Relaxed crystal structures

SrSI (C2/m), relaxed in r2SCAN+rVV10:
{"group": "C2/m", "cell": {"a": 7.777, "b": 5.173, "c": 10.979, "beta": 104.99}, "sites": [["Sr", "4i", 0.1665, 0, 0.3176], ["S", "4i", 0.4376, 0, 0.5757], ["I", "4i", 0.254, 0, 0.8465]]}
